Relaxed structures: P63/mmc NbSe2(0001) on P213 CoSi(100)

9 cells of NbSe2(0001) on 5 of CoSi(100), with [1-100] along [011]; the film is strained by +3.1% and −0.8% in the plane and −0.8% along its normal. The learned potential PET-MAD placed the film on the substrate, for up to three pairs of terminations. DFT then relaxed up to 6 Å on each side of the interface, with the rest of the substrate held and the rest of the film rigid, and the same atoms of each slab alone.

The interface (60 Co, 18 Nb, 36 Se and 60 Si atoms), relaxed in r2SCAN+rVV10:
174
Lattice="4.3759 4.3759 0 -13.1276 8.7518 0 0 0 38.4" pbc="T T F"
Si -1.705 2.561 7.49
Si -6.081 6.937 7.49
Si -1.705 6.937 7.49
Si -10.457 11.313 7.49
Si -6.081 11.313 7.49
Co 0.473 1.757 7.557
Co -8.278 6.132 7.557
Co -3.902 6.132 7.557
Co 0.474 6.132 7.557
Co -8.278 10.508 7.557
Si -3.958 3.941 8.133
Si 0.418 3.941 8.133
Si -8.334 8.317 8.133
Si -3.958 8.317 8.133
Si -8.334 12.693 8.133
Co -6.108 4.793 8.366
Co -1.732 4.793 8.366
Co 2.644 4.793 8.366
Co -10.483 9.169 8.366
Co -6.108 9.169 8.366
Si -0.408 1.772 9.632
Co -2.637 2.651 9.645
Co 1.739 2.651 9.645
Si -9.16 6.148 9.632
Si -4.784 6.148 9.632
Si -0.408 6.148 9.632
Co -7.013 7.027 9.645
Co -2.637 7.027 9.645
Si -9.16 10.524 9.632
Co -7.013 11.402 9.645
Si -6.983 4.781 10.447
Si -2.607 4.781 10.447
Si 1.769 4.781 10.447
Si -11.359 9.157 10.447
Si -6.983 9.157 10.447
Co -4.836 3.902 10.526
Co -0.46 3.902 10.526
Co -9.212 8.278 10.526
Co -4.836 8.278 10.526
Co -9.212 12.653 10.526
Co 0.455 1.722 11.778
Si -1.78 2.591 11.819
Co -8.296 6.098 11.778
Co -3.92 6.098 11.778
Co 0.455 6.098 11.778
Si -6.156 6.967 11.819
Si -1.78 6.967 11.819
Co -8.296 10.474 11.778
Si -10.532 11.343 11.819
Si -6.156 11.343 11.819
Si -3.966 3.966 12.633
Si 0.41 3.966 12.633
Si -8.342 8.342 12.633
Si -3.966 8.342 12.633
Si -8.342 12.718 12.633
Co -6.108 4.832 12.679
Co -1.732 4.831 12.679
Co 2.644 4.832 12.679
Co -10.484 9.207 12.679
Co -6.108 9.207 12.679
Si -0.41 1.778 14.002
Co -2.644 2.644 13.956
Co 1.732 2.644 13.956
Si -9.162 6.154 14.002
Si -4.786 6.154 14.002
Si -0.41 6.154 14.002
Co -7.019 7.019 13.956
Co -2.644 7.019 13.956
Si -9.162 10.53 14.002
Co -7.019 11.395 13.956
Si -6.976 4.783 14.818
Si -2.6 4.784 14.811
Si 1.78 4.78 14.82
Si -11.354 9.16 14.813
Si -6.97 9.156 14.821
Co -4.835 3.922 14.852
Co -0.45 3.918 14.869
Co 3.915 3.919 14.863
Co -9.205 8.296 14.856
Co -4.831 8.294 14.874
Co -8.294 6.088 16.149
Co 0.456 6.077 16.143
Co -8.299 10.456 16.144
Co 0.452 1.716 16.155
Si -1.767 2.582 16.183
Si 2.588 2.604 16.202
Co -3.929 6.097 16.153
Si -6.151 6.974 16.195
Si -1.78 6.971 16.18
Si -6.146 11.334 16.179
Si -4.007 3.953 16.988
Co -1.749 4.837 17.008
Si -8.384 8.338 17.013
Si -3.98 8.338 17.045
Co -10.502 9.211 17.02
Si -8.375 12.701 17.007
Si 0.375 3.965 17.05
Co -6.129 4.829 17.053
Co 2.632 4.831 17.078
Co -6.097 9.21 17.086
Co -2.674 2.639 18.248
Co 1.709 2.648 18.317
Co -2.63 7 18.284
Co -7.039 7.052 18.274
Co -7.033 11.364 18.255
Si -0.468 1.812 18.512
Si -9.169 6.188 18.477
Si -4.831 6.167 18.48
Si -0.411 6.17 18.468
Si -9.188 10.54 18.485
Si -2.767 4.796 19.07
Si -11.499 9.175 19.078
Co 3.889 3.93 19.195
Co -4.937 3.973 19.186
Co -0.602 4.029 19.207
Si -7.074 4.87 19.204
Co -4.817 8.291 19.248
Co -9.364 8.385 19.201
Si -7.132 9.179 19.175
Si 1.678 4.827 19.254
Se -1.37 4.593 21.44
Se -3.966 7.201 21.41
Se 0.998 2.221 21.547
Se -4.887 3.716 21.488
Se -7.283 6.068 21.537
Se -9.693 8.529 21.499
Se -6.38 9.521 21.503
Se -8.849 12.059 21.485
Se 1.888 5.589 21.605
Nb -3.404 5.218 23.038
Nb -9.261 6.559 23.14
Nb -8.339 10.049 23.132
Nb -0.951 2.672 23.186
Nb 2.37 3.61 23.233
Nb -0.096 6.105 23.153
Nb -5.841 7.537 23.162
Nb -2.508 8.501 23.16
Nb -11.693 9.048 23.162
Se -4.845 3.742 24.709
Se -1.513 4.654 24.741
Se -9.712 8.531 24.749
Se -6.369 9.518 24.744
Se 1.887 5.645 24.787
Se -7.315 6.098 24.79
Se -3.917 7.066 24.789
Se -8.758 11.965 24.8
Se 0.937 2.191 24.869
Se -0.478 0.785 27.768
Se -2.909 3.216 27.768
Se 0.495 4.188 27.768
Se -5.34 5.647 27.768
Se -1.936 6.619 27.768
Se -7.771 8.078 27.768
Se -4.367 9.05 27.768
Se -10.202 10.509 27.768
Se -6.798 11.481 27.768
Nb -0.952 2.742 29.396
Nb 2.451 3.714 29.396
Nb -3.383 5.173 29.396
Nb 0.02 6.145 29.396
Nb -9.218 6.631 29.396
Nb -5.814 7.604 29.396
Nb -2.411 8.576 29.396
Nb -11.649 9.062 29.396
Nb -8.245 10.035 29.396
Se -0.479 0.784 31.05
Se -2.91 3.215 31.05
Se 0.493 4.188 31.05
Se -5.341 5.646 31.05
Se -1.938 6.619 31.05
Se -7.772 8.078 31.05
Se -4.369 9.05 31.05
Se -10.203 10.508 31.05
Se -6.8 11.481 31.05

The strained slab of P63/mmc NbSe2(0001) alone (18 Nb and 36 Se atoms), relaxed in r2SCAN+rVV10:
54
Lattice="4.3759 4.3759 0 -13.1276 8.7518 0 0 0 23.04" pbc="T T F"
Se 0.913 2.205 6.718
Se -4.921 3.663 6.718
Se -1.518 4.636 6.718
Se 1.886 5.608 6.718
Se -7.352 6.094 6.718
Se -3.949 7.067 6.718
Se -9.783 8.525 6.718
Se -6.38 9.498 6.718
Se -8.811 11.929 6.718
Nb -1.044 2.68 8.377
Nb 2.36 3.653 8.377
Nb -3.475 5.112 8.377
Nb -0.071 6.084 8.377
Nb -9.309 6.57 8.377
Nb -5.906 7.543 8.377
Nb -2.502 8.515 8.377
Nb -11.74 9.001 8.377
Nb -8.337 9.974 8.377
Se 0.913 2.206 10.017
Se -4.921 3.665 10.017
Se -1.518 4.637 10.017
Se 1.886 5.61 10.017
Se -7.352 6.096 10.017
Se -3.949 7.068 10.017
Se -9.783 8.527 10.017
Se -6.38 9.499 10.017
Se -8.811 11.931 10.017
Se -0.522 0.764 12.981
Se -2.953 3.195 12.981
Se 0.45 4.168 12.981
Se -5.384 5.627 12.981
Se -1.981 6.599 12.981
Se -7.815 8.058 12.981
Se -4.412 9.03 12.981
Se -10.246 10.489 12.981
Se -6.843 11.461 12.981
Nb -0.996 2.721 14.61
Nb 2.407 3.694 14.61
Nb -3.428 5.152 14.61
Nb -0.024 6.125 14.61
Nb -9.262 6.611 14.61
Nb -5.859 7.583 14.61
Nb -2.455 8.556 14.61
Nb -11.693 9.042 14.61
Nb -8.29 10.014 14.61
Se -0.524 0.764 16.264
Se -2.955 3.195 16.264
Se 0.449 4.167 16.264
Se -5.386 5.626 16.264
Se -1.982 6.598 16.264
Se -7.817 8.057 16.264
Se -4.413 9.029 16.264
Se -10.248 10.488 16.264
Se -6.844 11.46 16.264
